Relaxed surfaces of Ta3AlC2 (P63/mmc)

Miller indices refer to the conventional cell with roughly a = 3.1 Å, c = 19.1 Å. A slab's termination, or an adsorbate's site, needn't be the most stable one. Unless it was free, the lattice is the bulk crystal's, which may come from another functional.

A (10-10) slab (8 Al, 16 C and 24 Ta atoms), relaxed in r2SCAN:
48
Lattice="3.0879 0 0 0 19.1885 0 0 0 28.2709" pbc="T T F"
Al 0 4.797 7.665
Ta 1.544 2.595 8.554
Ta 1.544 7 8.554
C 0 1.264 9.129
C 0 8.33 9.129
Ta 1.544 0.088 10.197
Ta 1.544 9.506 10.197
Al 1.544 4.797 10.251
C 0 10.948 10.912
C 0 17.835 10.912
Ta 0 2.582 11.052
Ta 0 7.012 11.052
C 1.544 1.299 11.91
C 1.544 8.296 11.91
Ta 1.544 12.044 11.887
Ta 1.544 16.738 11.887
Al 0 14.391 12.695
Ta 0 0.042 12.844
Ta 0 9.553 12.844
Al 0 4.797 12.851
C 1.544 10.919 13.648
C 1.544 17.863 13.648
Ta 1.544 2.572 13.677
Ta 1.544 7.022 13.677
C 0 1.325 14.623
C 0 8.269 14.623
Ta 0 12.167 14.593
Ta 0 16.616 14.593
Ta 1.544 9.636 15.427
Al 1.544 14.391 15.42
Ta 1.544 19.147 15.427
Al 1.544 4.797 15.576
Ta 0 2.45 16.384
Ta 0 7.144 16.384
C 0 10.893 16.361
C 0 17.89 16.361
Ta 1.544 12.176 17.219
Ta 1.544 16.606 17.219
C 1.544 1.354 17.359
C 1.544 8.241 17.359
Al 0 14.391 18.02
Ta 0 9.682 18.074
Ta 0 19.101 18.074
C 1.544 10.858 19.142
C 1.544 17.924 19.142
Ta 0 12.189 19.716
Ta 0 16.594 19.716
Al 1.544 14.391 20.605

A (10-12) slab (8 Al, 16 C and 24 Ta atoms), relaxed in r2SCAN:
48
Lattice="3.0879 0 0 0 19.9199 0 0 0 27.4453" pbc="T T F"
Ta 1.544 6.423 7.667
C 0 7.483 8.561
Al 1.544 3.745 8.661
Ta 0 1.406 9.007
C 1.544 19.903 9.221
Ta 1.544 8.337 9.906
Ta 0 18.493 9.943
Ta 0 5.724 10.047
C 1.544 16.909 10.256
C 0 9.532 10.938
Ta 0 15.616 10.928
Al 0 3.173 11.21
C 1.544 6.729 11.242
Al 1.544 13.193 11.201
Ta 1.544 0.8 11.41
C 0 19.233 11.887
Ta 1.544 10.43 12.092
Ta 0 7.745 12.465
Ta 1.544 17.765 12.481
Ta 1.544 5.088 12.647
C 0 16.256 12.928
Ta 1.544 14.827 13.539
C 1.544 8.878 13.567
Al 0 12.416 13.629
Al 1.544 2.478 13.817
Ta 0 0.067 13.906
C 0 6.015 13.878
C 1.544 18.558 14.518
Ta 0 9.806 14.798
Ta 1.544 7.149 14.98
Ta 0 17.049 14.964
Ta 0 4.464 15.353
C 1.544 15.581 15.558
Ta 0 14.094 16.036
Al 0 1.701 16.245
C 0 8.165 16.204
Al 1.544 11.721 16.235
C 1.544 5.362 16.508
Ta 1.544 19.198 16.517
C 0 17.905 17.189
Ta 1.544 9.17 17.399
Ta 0 6.556 17.539
Ta 1.544 16.321 17.502
C 0 14.911 18.224
Ta 1.544 13.488 18.438
Al 0 11.149 18.784
C 1.544 7.411 18.884
Ta 0 8.471 19.779

A (10-14) slab (10 Al, 20 C and 30 Ta atoms), relaxed in r2SCAN:
60
Lattice="3.0879 0 0 0 21.9686 0 0 0 26.0828" pbc="T T F"
C 1.544 8.959 7.479
Ta 0 4.484 7.966
C 0 19.653 8.108
Ta 1.544 21.097 8.231
Al 0 1.528 8.437
Ta 1.544 7.126 8.359
Al 0 12.643 8.418
C 0 16.482 8.402
Ta 1.544 18.108 8.478
Ta 0 9.683 8.564
Ta 1.544 15.058 8.728
C 1.544 5.023 9.25
C 0 7.809 9.714
Ta 1.544 3.063 10.257
Ta 0 19.903 10.412
Al 1.544 11.277 10.611
C 1.544 18.344 10.55
Ta 0 5.744 10.674
Al 1.544 0.307 10.763
C 1.544 15.2 10.83
Ta 0 16.764 10.756
Ta 1.544 8.444 11.124
Ta 0 13.656 11.056
C 0 3.754 11.634
C 1.544 6.494 12.092
Ta 0 1.805 12.602
Ta 1.544 18.593 12.705
C 0 17.051 12.903
Ta 1.544 4.474 13.041
Al 0 9.948 13.01
Ta 1.544 15.458 13.041
Al 0 20.968 13.073
C 0 13.865 13.18
Ta 1.544 12.323 13.378
Ta 0 7.143 13.481
C 1.544 2.453 13.991
C 0 5.193 14.449
Ta 1.544 0.504 14.959
Ta 0 17.261 15.027
Al 1.544 8.641 15.32
Ta 0 14.152 15.327
C 1.544 15.716 15.253
Ta 0 3.204 15.409
C 1.544 12.572 15.533
Al 1.544 19.639 15.472
Ta 0 11.013 15.67
Ta 1.544 5.884 15.826
C 0 1.139 16.369
C 1.544 3.925 16.833
Ta 1.544 15.858 17.355
Ta 0 21.233 17.519
Al 0 7.42 17.645
Ta 1.544 12.808 17.605
Ta 1.544 1.821 17.724
C 0 14.434 17.68
Al 0 18.274 17.665
Ta 1.544 9.819 17.852
C 0 11.263 17.975
Ta 0 4.464 18.117
C 1.544 21.957 18.604

A (20-21) slab (16 Al, 32 C and 48 Ta atoms), relaxed in r2SCAN with the first 54 atoms held:
96
Lattice="3.0879 0 0 1.5439 38.47 0 0 0 29.1956" pbc="T T F"
C 1.544 0.996 11.654
Ta 1.544 28.527 11.785
C 3.088 17.588 11.916
C 1.544 7.955 12.139
Al 1.544 33.313 12.118
Ta 3.088 21.463 12.186
Ta 1.544 11.83 12.409
Ta 3.088 25.897 12.495
Ta 1.544 38.098 12.452
Ta 1.544 16.264 12.718
Al 3.088 4.414 12.785
C 3.088 29.771 12.765
C 1.544 20.138 12.988
Ta 3.088 9.199 13.119
C 3.088 36.731 13.25
Ta 1.544 2.135 13.52
Al 3.088 13.985 13.452
C 1.544 27.098 13.473
Ta 1.544 30.972 13.742
Ta 1.544 6.569 13.829
Ta 3.088 18.77 13.786
C 1.544 10.443 14.099
Al 3.088 23.556 14.119
Ta 1.544 35.406 14.051
C 3.088 0.81 14.321
Ta 3.088 28.341 14.453
C 1.544 17.403 14.584
C 3.088 7.77 14.806
Al 3.088 33.127 14.786
Ta 1.544 21.277 14.854
Ta 3.088 11.644 15.076
Ta 3.088 37.912 15.12
Ta 1.544 25.711 15.163
Ta 3.088 16.078 15.385
C 1.544 29.585 15.433
Al 1.544 4.228 15.453
C 3.088 19.952 15.655
Ta 1.544 9.013 15.787
C 1.544 36.545 15.918
Al 1.544 13.799 16.12
C 3.088 26.912 16.14
Ta 3.088 1.949 16.188
Ta 3.088 30.786 16.41
Ta 3.088 6.383 16.497
Ta 1.544 18.584 16.454
Ta 3.088 35.22 16.719
C 3.088 10.257 16.767
Al 1.544 23.37 16.787
C 1.544 0.624 16.989
Ta 1.544 28.155 17.12
C 3.088 17.217 17.252
C 1.544 7.584 17.474
Ta 3.088 21.091 17.522
Al 1.544 32.941 17.454
Al 3.088 4.792 7.692
Ta 1.544 2.505 8.394
Ta 1.544 6.954 8.709
C 3.088 1.135 8.874
Al 3.088 23.924 9.007
C 3.088 8.246 9.384
Ta 1.544 21.638 9.71
Ta 3.088 38.358 9.857
Ta 1.544 26.097 10.013
Al 1.544 4.602 10.231
C 3.088 20.264 10.198
Ta 1.544 9.347 10.536
C 1.544 36.846 10.47
C 3.088 27.399 10.665
Ta 3.088 2.323 10.877
Ta 3.088 6.767 11.185
Ta 1.544 19.03 11.203
C 3.088 10.757 11.36
Ta 3.088 35.701 11.382
Al 1.544 23.743 11.545
Ta 1.544 11.469 17.718
Ta 1.544 37.661 17.696
Ta 3.088 25.625 17.835
Ta 1.544 15.907 18.031
C 3.088 29.397 18.098
Ta 3.088 8.919 18.379
C 1.544 19.885 18.415
Al 3.088 13.636 18.678
C 3.088 36.436 18.705
C 1.544 26.645 18.896
Ta 3.088 18.375 19.032
Ta 1.544 30.61 19.069
Ta 1.544 35.091 19.225
C 1.544 10.011 19.535
Ta 3.088 28.043 19.706
C 1.544 17.122 20.02
Al 3.088 32.846 20.042
Ta 3.088 11.306 20.204
Ta 3.088 15.751 20.511
C 1.544 29.146 20.857
Al 1.544 13.467 21.224
Ta 3.088 30.376 21.523

A (10-11) slab (8 Al, 16 C and 24 Ta atoms), relaxed in r2SCAN with the first 22 atoms held:
48
Lattice="3.0879 0 0 1.5439 19.3739 0 0 0 28.2776" pbc="T T F"
C 3.088 10.307 11.824
Ta 1.544 18.636 12.085
C 1.544 7.591 12.346
Al 3.088 4.013 12.747
C 3.088 17.216 12.787
Ta 1.544 11.438 12.882
Ta 1.544 1.689 13.323
Ta 3.088 8.764 13.409
Ta 1.544 15.839 13.495
Ta 1.544 6.091 13.937
C 3.088 0.312 14.031
Al 3.088 13.515 14.071
C 1.544 9.938 14.473
Ta 3.088 18.267 14.734
C 3.088 7.222 14.994
Al 1.544 3.644 15.396
C 1.544 16.847 15.436
Ta 3.088 11.068 15.53
Ta 3.088 1.32 15.972
Ta 1.544 8.395 16.058
Ta 3.088 15.47 16.144
Ta 3.088 5.722 16.585
Al 3.088 4.724 7.675
Ta 1.544 2.403 8.231
C 3.088 1.005 8.614
Ta 1.544 6.799 8.85
Ta 3.088 19.063 9.502
C 3.088 8.04 9.61
C 1.544 17.521 10.02
Al 1.544 4.36 10.209
Ta 3.088 2.047 10.701
Ta 1.544 9.055 10.838
Ta 3.088 16.32 10.853
Ta 3.088 6.451 11.312
C 1.544 0.66 11.368
Al 1.544 13.923 11.442
Al 1.544 13.132 16.716
C 1.544 0.052 16.776
C 3.088 9.55 17.117
Ta 1.544 17.88 17.288
C 1.544 6.716 17.702
Ta 1.544 10.687 18.168
C 3.088 16.568 18.197
Ta 3.088 8.057 18.611
Ta 1.544 15.186 18.623
Al 3.088 12.867 19.27
C 1.544 9.082 19.837
Ta 3.088 10.264 20.588

A (20-23) slab (16 Al, 32 C and 48 Ta atoms), relaxed in r2SCAN with the first 49 atoms held:
96
Lattice="3.0879 0 0 1.5439 39.2065 0 0 0 28.6239" pbc="T T F"
Ta 1.544 38.112 11.704
Ta 1.544 21.121 11.794
Al 1.544 13.54 12.031
Ta 1.544 30.877 12.012
C 3.088 9.943 12.19
C 3.088 36.649 12.308
C 3.088 19.699 12.408
Ta 3.088 28.174 12.358
C 1.544 7.198 12.526
Al 3.088 3.601 12.685
Ta 1.544 25.471 12.704
Ta 1.544 35.227 12.922
Ta 1.544 18.235 13.012
Ta 1.544 1.244 13.103
Ta 1.544 11 13.321
Al 3.088 32.869 13.34
C 1.544 29.273 13.498
C 3.088 16.772 13.617
Ta 3.088 8.297 13.667
C 1.544 39.029 13.716
C 3.088 26.528 13.835
Ta 1.544 5.594 14.012
Al 1.544 22.931 13.994
Ta 1.544 15.35 14.231
Ta 3.088 37.565 14.321
Ta 3.088 20.573 14.412
Al 3.088 12.992 14.648
Ta 3.088 30.329 14.63
C 1.544 9.396 14.807
C 1.544 36.101 14.926
C 1.544 19.152 15.025
Ta 1.544 27.627 14.976
C 3.088 6.651 15.144
Al 1.544 3.054 15.303
Ta 3.088 24.924 15.321
Ta 3.088 34.68 15.539
Ta 3.088 17.688 15.63
Ta 3.088 0.696 15.721
Ta 3.088 10.453 15.939
Al 1.544 32.322 15.957
C 3.088 28.725 16.116
C 1.544 16.224 16.235
Ta 1.544 7.75 16.284
C 3.088 38.481 16.334
C 1.544 25.981 16.453
Ta 3.088 5.047 16.63
Al 3.088 22.384 16.612
Ta 3.088 14.803 16.848
Ta 1.544 37.018 16.939
Al 3.088 4.655 7.673
Ta 1.544 26.631 7.705
Ta 1.544 2.303 8.07
C 3.088 0.881 8.357
C 3.088 27.745 8.542
Al 1.544 23.938 8.843
Ta 1.544 6.646 8.984
Ta 3.088 38.715 9.156
Ta 3.088 21.595 9.339
C 1.544 37.142 9.566
C 1.544 20.191 9.66
C 3.088 7.832 9.826
Ta 1.544 28.685 9.842
Ta 3.088 26.024 10.09
Al 1.544 4.12 10.177
Ta 3.088 35.885 10.314
Ta 3.088 1.779 10.509
Ta 3.088 18.833 10.479
Al 1.544 33.467 10.731
C 3.088 29.919 10.845
C 1.544 17.256 10.881
C 1.544 0.351 11.082
Ta 1.544 8.761 11.121
C 1.544 27.086 11.219
Ta 3.088 6.131 11.418
Al 3.088 23.493 11.387
Ta 3.088 16.003 11.629
Ta 1.544 19.921 17.014
Ta 1.544 29.798 17.248
Al 1.544 12.426 17.261
C 3.088 8.828 17.419
Ta 3.088 27.157 17.504
C 3.088 35.636 17.716
C 1.544 5.961 17.81
C 3.088 18.667 17.761
Ta 1.544 34.225 18.014
Ta 1.544 17.09 18.164
Ta 1.544 9.888 18.545
Al 3.088 31.885 18.498
Ta 3.088 7.237 18.809
C 1.544 28.089 18.805
C 3.088 15.73 18.982
Ta 1.544 14.325 19.304
Ta 3.088 29.206 19.641
Al 3.088 11.975 19.804
C 1.544 8.175 20.102
Ta 3.088 9.3 20.935

A (10-15) slab (10 Al, 20 C and 30 Ta atoms), relaxed in r2SCAN with the first 24 atoms held:
60
Lattice="3.0879 0 0 1.5439 23.3876 0 0 0 25.531" pbc="T T F"
Ta 3.088 1.756 10.758
Al 1.544 7.221 11.307
Ta 1.544 4.379 11.499
C 1.544 23.051 11.472
Ta 3.088 9.554 11.846
C 1.544 11.102 11.838
Ta 3.088 12.686 11.855
C 1.544 14.269 11.872
Ta 3.088 15.818 11.864
C 1.544 2.321 12.238
Ta 1.544 20.993 12.211
Al 1.544 18.15 12.404
Ta 1.544 0.227 12.952
Al 3.088 5.692 13.501
Ta 3.088 2.85 13.693
C 3.088 21.522 13.666
Ta 1.544 8.025 14.04
C 3.088 9.573 14.032
Ta 1.544 11.157 14.049
C 3.088 12.74 14.066
Ta 1.544 14.289 14.059
C 3.088 0.792 14.432
Ta 3.088 19.464 14.405
Al 3.088 16.621 14.598
C 1.544 14.186 7.37
C 1.544 17.372 7.363
Ta 3.088 12.767 7.564
Ta 3.088 15.811 7.596
Ta 3.088 18.799 7.623
Ta 3.088 0.787 7.923
C 1.544 5.277 7.919
Al 1.544 21.165 8.074
Ta 1.544 3.366 8.605
Ta 3.088 5.887 9.071
Al 3.088 8.808 9.106
C 1.544 1.183 9.258
C 3.088 12.665 9.631
Ta 1.544 11.099 9.652
Ta 1.544 14.228 9.712
C 3.088 15.826 9.685
Ta 1.544 17.382 9.684
C 3.088 3.904 10.024
Ta 3.088 22.51 10.033
Al 3.088 19.711 10.242
Ta 1.544 22.094 15.16
Ta 1.544 1.314 15.836
Al 1.544 4.179 15.846
C 1.544 19.939 15.881
Ta 3.088 6.599 16.102
Ta 3.088 9.596 16.145
Ta 3.088 12.661 16.199
C 1.544 8.023 16.358
C 1.544 11.208 16.382
C 3.088 22.664 16.667
Al 1.544 15.031 16.75
Ta 1.544 17.954 16.834
Ta 3.088 20.475 17.298
Al 3.088 2.533 17.773
C 3.088 18.563 17.986
Ta 1.544 23.062 18.006

A (10-16) slab (12 Al, 24 C and 36 Ta atoms), relaxed in r2SCAN:
72
Lattice="3.0879 0 0 0 25.0128 0 0 0 27.2089" pbc="T T F"
Al 0 3.714 7.615
Ta 0 6.584 7.577
C 1.544 11.082 7.928
Ta 0 18.629 8.316
C 1.544 20.061 8.256
Ta 1.544 9.12 8.467
C 1.544 23.235 8.538
Ta 0 21.66 8.626
C 1.544 6.892 8.938
Ta 0 24.627 8.928
Ta 0 11.595 9.126
Al 1.544 1.976 9.365
Al 0 14.509 9.51
Ta 1.544 4.804 9.629
C 0 9.544 9.918
Ta 1.544 16.755 10.223
C 0 18.323 10.361
Ta 0 7.346 10.491
Ta 1.544 19.884 10.597
C 0 21.474 10.707
Ta 1.544 23.03 10.852
C 0 5.212 11.075
Ta 1.544 9.902 11.417
Al 1.544 12.78 11.431
Al 0 0.284 11.612
Ta 0 3.085 11.619
C 1.544 7.812 12.022
Ta 0 15.037 12.323
C 1.544 16.57 12.397
Ta 1.544 5.649 12.58
Ta 0 18.135 12.556
C 1.544 19.738 12.752
Ta 0 21.292 12.867
C 1.544 3.484 13.107
Ta 0 8.186 13.506
Al 0 11.026 13.555
Ta 1.544 1.388 13.703
Al 1.544 23.561 13.654
C 0 6.09 14.102
Ta 1.544 13.295 14.342
C 0 14.849 14.457
Ta 0 3.925 14.629
Ta 1.544 16.452 14.653
C 0 18.017 14.812
Ta 1.544 19.55 14.886
C 0 1.762 15.187
Ta 1.544 6.489 15.589
Al 1.544 9.29 15.597
Al 0 21.807 15.778
Ta 0 24.685 15.792
C 1.544 4.362 16.134
Ta 0 11.557 16.357
C 1.544 13.113 16.502
Ta 0 14.703 16.611
Ta 1.544 2.229 16.718
C 1.544 16.264 16.848
Ta 0 17.832 16.986
C 1.544 0.03 17.291
Ta 0 4.77 17.58
Al 1.544 20.078 17.699
Al 0 7.598 17.844
Ta 1.544 22.992 18.082
C 0 2.682 18.271
Ta 1.544 9.96 18.281
Ta 1.544 12.927 18.582
Ta 0 0.454 18.742
C 0 11.352 18.671
Ta 1.544 15.958 18.893
C 0 14.526 18.952
C 0 23.505 19.281
Ta 1.544 2.99 19.632
Al 1.544 5.86 19.594

A (10-18) slab (12 Al, 24 C and 36 Ta atoms), relaxed in r2SCAN:
72
Lattice="3.0879 0 0 0 28.7381 0 0 0 25.2808" pbc="T T F"
Ta 0 9.889 7.572
C 1.544 11.321 7.703
Ta 0 2.643 7.76
C 0 0.662 7.976
Al 0 5.547 8.244
Ta 0 12.854 8.284
Al 0 20.003 8.316
C 1.544 14.434 8.421
C 0 25.093 8.431
Ta 0 27.266 8.377
Ta 0 23.072 8.699
Ta 0 15.766 8.998
Ta 1.544 7.749 9.207
Ta 1.544 0.861 9.467
C 0 9.286 9.553
Al 1.544 18.06 9.72
C 1.544 27.456 9.801
Al 1.544 3.649 9.943
Ta 1.544 10.81 9.994
Ta 1.544 25.274 10.039
C 1.544 23.047 10.135
C 0 12.371 10.318
Ta 1.544 20.873 10.429
Ta 1.544 13.891 10.674
Ta 0 5.779 11.076
C 1.544 7.282 11.348
Ta 0 27.585 11.332
C 0 25.452 11.622
Ta 0 8.809 11.705
Al 0 16.033 11.724
Al 0 1.666 11.769
Ta 0 23.232 11.759
C 0 21.017 11.94
C 1.544 10.367 12.113
Ta 0 18.838 12.124
Ta 0 11.89 12.436
Ta 1.544 3.781 12.845
C 0 5.304 13.168
Ta 1.544 25.57 13.156
C 1.544 23.392 13.341
Al 1.544 14.005 13.512
Ta 1.544 21.177 13.522
Ta 1.544 6.862 13.575
Al 1.544 28.376 13.556
C 1.544 18.957 13.659
C 0 8.389 13.933
Ta 1.544 16.824 13.949
Ta 1.544 9.892 14.205
Ta 0 1.78 14.607
Ta 0 23.536 14.852
C 1.544 3.3 14.963
C 0 21.362 15.146
Ta 0 19.135 15.242
Ta 0 4.86 15.287
Al 0 12.021 15.338
C 0 16.953 15.48
Al 0 26.349 15.561
C 1.544 6.385 15.728
Ta 0 14.809 15.814
Ta 0 7.922 16.074
Ta 1.544 28.643 16.282
Ta 1.544 21.337 16.582
C 1.544 19.316 16.85
C 0 1.237 16.86
Ta 1.544 17.143 16.904
Ta 1.544 2.817 16.996
Al 1.544 10.124 17.037
Al 1.544 24.406 16.965
C 1.544 15.009 17.305
Ta 1.544 13.028 17.52
C 0 4.35 17.578
Ta 1.544 5.782 17.709

A (10-17) slab (12 Al, 24 C and 36 Ta atoms), relaxed in r2SCAN with the first 29 atoms held:
72
Lattice="3.0879 0 0 1.5439 26.8069 0 0 0 27.3857" pbc="T T F"
C 1.544 8.441 11.524
Ta 3.088 20.005 11.597
Ta 3.088 10 11.8
Ta 1.544 26.803 12.003
C 1.544 11.56 12.076
Al 3.088 2.832 12.279
Ta 3.088 13.089 12.322
C 1.544 24.652 12.395
Ta 1.544 22.47 12.757
C 1.544 20.288 13.12
Ta 1.544 5.045 13.193
Al 1.544 15.302 13.236
C 3.088 6.574 13.439
Ta 1.544 18.137 13.512
Ta 1.544 8.133 13.715
Ta 3.088 24.936 13.917
C 3.088 9.692 13.99
Al 1.544 0.965 14.193
Ta 1.544 11.221 14.237
C 3.088 22.785 14.31
Ta 3.088 20.603 14.672
C 3.088 18.421 15.034
Ta 3.088 3.178 15.107
Al 3.088 13.434 15.15
C 1.544 4.706 15.353
Ta 3.088 16.27 15.426
Ta 3.088 6.266 15.629
Ta 1.544 23.068 15.832
C 1.544 7.825 15.905
Ta 3.088 10.81 7.572
C 1.544 12.233 7.617
Al 3.088 20.996 7.627
Ta 3.088 23.836 7.867
Ta 3.088 13.794 8.115
C 1.544 15.371 8.136
C 3.088 1.469 8.617
Ta 3.088 16.726 8.625
Ta 1.544 26.279 8.984
C 1.544 24.019 9.249
Al 1.544 19.064 9.27
Ta 1.544 8.812 9.408
C 3.088 10.306 9.612
Ta 1.544 21.873 9.747
Ta 1.544 1.88 9.853
Ta 1.544 11.857 9.927
C 3.088 13.447 10.173
Al 1.544 4.743 10.369
Ta 1.544 14.991 10.433
C 3.088 26.577 10.47
Ta 3.088 24.338 10.834
C 3.088 22.161 11.223
Ta 3.088 6.911 11.282
Al 3.088 17.201 11.348
Ta 3.088 9.35 16.166
C 1.544 20.908 16.199
Al 1.544 25.905 16.279
Ta 1.544 18.732 16.594
Ta 1.544 1.437 16.899
Al 1.544 11.542 17.04
C 1.544 16.5 16.962
C 3.088 2.798 17.399
Ta 1.544 4.369 17.433
Ta 1.544 14.391 17.575
Ta 3.088 21.19 17.671
C 3.088 5.945 17.916
Ta 1.544 7.382 17.953
Al 3.088 23.969 18.029
C 3.088 19.056 18.178
Ta 3.088 16.798 18.45
C 3.088 14.803 18.815
Ta 1.544 19.264 19.555
Al 1.544 22.106 19.804

A (10-16) slab (12 Al, 24 C and 36 Ta atoms), relaxed in r2SCAN with the first 29 atoms held:
72
Lattice="3.0879 0 0 0 25.0128 0 0 0 28.5188" pbc="T T F"
Ta 0 11.29 11.837
Ta 1.544 23.796 11.837
C 1.544 12.865 11.993
Ta 0 14.409 12.121
C 1.544 21.648 12.365
Ta 0 1.33 12.805
Al 0 4.179 12.863
Al 1.544 16.685 12.863
Ta 1.544 19.533 12.921
C 0 24.228 13.361
Ta 1.544 6.455 13.604
C 0 7.998 13.733
Ta 1.544 9.574 13.889
Ta 0 22.081 13.889
C 0 11.15 14.044
Ta 1.544 12.693 14.173
C 0 19.933 14.417
Al 1.544 2.463 14.914
Al 0 14.97 14.914
Ta 1.544 24.628 14.857
Ta 0 17.818 14.972
C 1.544 22.513 15.412
Ta 0 4.74 15.656
C 1.544 6.283 15.784
Ta 0 7.859 15.94
Ta 1.544 20.365 15.94
C 1.544 9.435 16.096
Ta 0 10.978 16.224
C 1.544 18.217 16.468
C 1.544 13.195 7.487
Ta 0 11.773 7.552
C 1.544 16.356 7.775
Ta 0 14.784 7.869
Ta 0 17.747 8.156
Al 1.544 20.059 8.827
Ta 1.544 23.077 8.931
C 0 2.536 9.316
Ta 1.544 9.93 9.53
C 0 11.427 9.632
Ta 0 0.574 9.832
Ta 1.544 12.991 9.821
C 0 14.601 9.944
Ta 1.544 16.158 10.096
C 0 23.356 10.292
Ta 1.544 3.041 10.517
Al 1.544 5.945 10.808
Al 0 18.419 10.852
Ta 0 21.234 10.886
C 1.544 0.986 11.294
Ta 0 8.176 11.563
C 1.544 9.718 11.661
Ta 0 22.915 16.886
Al 1.544 13.235 17.049
Al 0 0.762 17.148
Ta 1.544 16.108 17.057
C 0 20.79 17.435
Ta 1.544 3.144 17.579
Ta 1.544 6.12 17.892
C 0 4.541 17.964
Ta 0 18.651 18.004
Ta 1.544 9.167 18.215
C 0 7.707 18.27
C 0 16.457 18.567
Ta 1.544 21.19 18.879
Al 0 11.486 18.977
Al 1.544 23.988 19.007
Ta 0 14.406 19.355
C 1.544 19.103 19.557
Ta 1.544 16.878 20.026
C 1.544 14.916 20.556
Ta 0 19.427 20.911
Al 0 22.267 20.942
